Relaxed structures: Sb2Te3 on GeH

In the stack, the two sheets are strained by up to about 3% to share a cell.

The stack (Ge26H26Sb24Te36), relaxed in r2SCAN+rVV10:
112
Lattice="14.5941 0 0 -7.2971 12.6389 0 0 0 27.9999" pbc="T T F"
H 0 -0.001 7.015
H 10.664 0.971 7.013
H 6.734 1.945 7.012
H 2.808 2.917 7.011
H -1.123 3.884 7.009
H 9.543 4.858 7.012
H 5.616 5.836 7.011
H 1.686 6.806 7.005
H -2.247 7.776 7.007
H 8.421 8.75 7.013
H 4.492 9.724 7.01
H 0.558 10.697 7.008
H -3.37 11.668 7.012
Ge 2.805 2.924 8.55
Ge -1.123 3.885 8.547
Ge 5.619 5.841 8.549
Ge 1.685 6.81 8.543
Ge -2.243 7.774 8.545
Ge 4.492 9.724 8.549
Ge 0.556 10.694 8.546
Ge 0 0 8.554
Ge 10.66 0.966 8.552
Ge 6.728 1.946 8.551
Ge 9.546 4.853 8.551
Ge 8.427 8.749 8.552
Ge -3.371 11.669 8.55
Ge 8.41 0.322 9.27
Ge 4.484 1.299 9.272
Ge 0.564 2.27 9.269
Ge 11.23 3.232 9.27
Ge 7.298 4.214 9.272
Ge 3.372 5.196 9.261
Ge -0.557 6.155 9.254
Ge 10.109 7.121 9.268
Ge 6.179 8.109 9.27
Ge 2.242 9.079 9.257
Ge -1.689 10.042 9.262
Ge -5.613 11.018 9.274
Ge 5.05 11.991 9.272
H 8.412 0.324 10.809
H 4.49 1.297 10.812
H 0.569 2.269 10.808
H 11.23 3.235 10.81
H 7.299 4.214 10.812
H 3.374 5.195 10.799
H -0.555 6.152 10.79
H 10.105 7.122 10.807
H 6.174 8.108 10.809
H 2.238 9.081 10.793
H -1.692 10.039 10.799
H -5.614 11.016 10.814
H 5.049 11.993 10.812
Te 2.742 0.173 13.578
Te 10.046 0.17 13.581
Te -0.919 2.277 13.584
Te 6.393 2.275 13.577
Te 2.733 4.372 13.596
Te 10.032 4.389 13.581
Te -0.914 6.497 13.609
Te 6.392 6.48 13.581
Te -4.554 8.606 13.584
Te 2.752 8.585 13.604
Te -0.894 10.713 13.595
Te 6.394 10.698 13.579
Sb 0.311 0.168 15.303
Sb 7.607 0.171 15.305
Sb 3.958 2.272 15.305
Sb 11.257 2.276 15.304
Sb 0.311 4.379 15.316
Sb 7.606 4.383 15.3
Sb -3.343 6.49 15.311
Sb 3.96 6.489 15.313
Sb 0.31 8.597 15.321
Sb 7.606 8.599 15.304
Sb -3.343 10.703 15.307
Sb 3.962 10.706 15.309
Te 5.177 0.171 17.312
Te 12.472 0.171 17.307
Te 1.526 2.276 17.306
Te 8.824 2.278 17.318
Te -2.125 4.384 17.31
Te 5.175 4.38 17.315
Te 1.526 6.488 17.308
Te 8.822 6.489 17.313
Te -2.122 8.597 17.307
Te 5.175 8.594 17.306
Te -5.771 10.702 17.302
Te 1.528 10.704 17.31
Sb 2.745 0.171 19.313
Sb 10.037 0.173 19.309
Sb -0.907 2.278 19.312
Sb 6.394 2.278 19.306
Sb 2.747 4.382 19.311
Sb 10.038 4.38 19.307
Sb -0.907 6.488 19.312
Sb 6.392 6.486 19.309
Sb -4.555 8.593 19.312
Sb 2.742 8.597 19.312
Sb -0.905 10.704 19.311
Sb 6.39 10.702 19.314
Te 0.31 0.17 21.027
Te 7.609 0.169 21.028
Te 3.956 2.276 21.028
Te 11.257 2.276 21.028
Te 0.308 4.383 21.027
Te 7.607 4.384 21.029
Te -3.338 6.492 21.028
Te 3.958 6.489 21.027
Te 0.311 8.596 21.027
Te 7.608 8.597 21.027
Te -3.338 10.704 21.027
Te 3.96 10.701 21.027
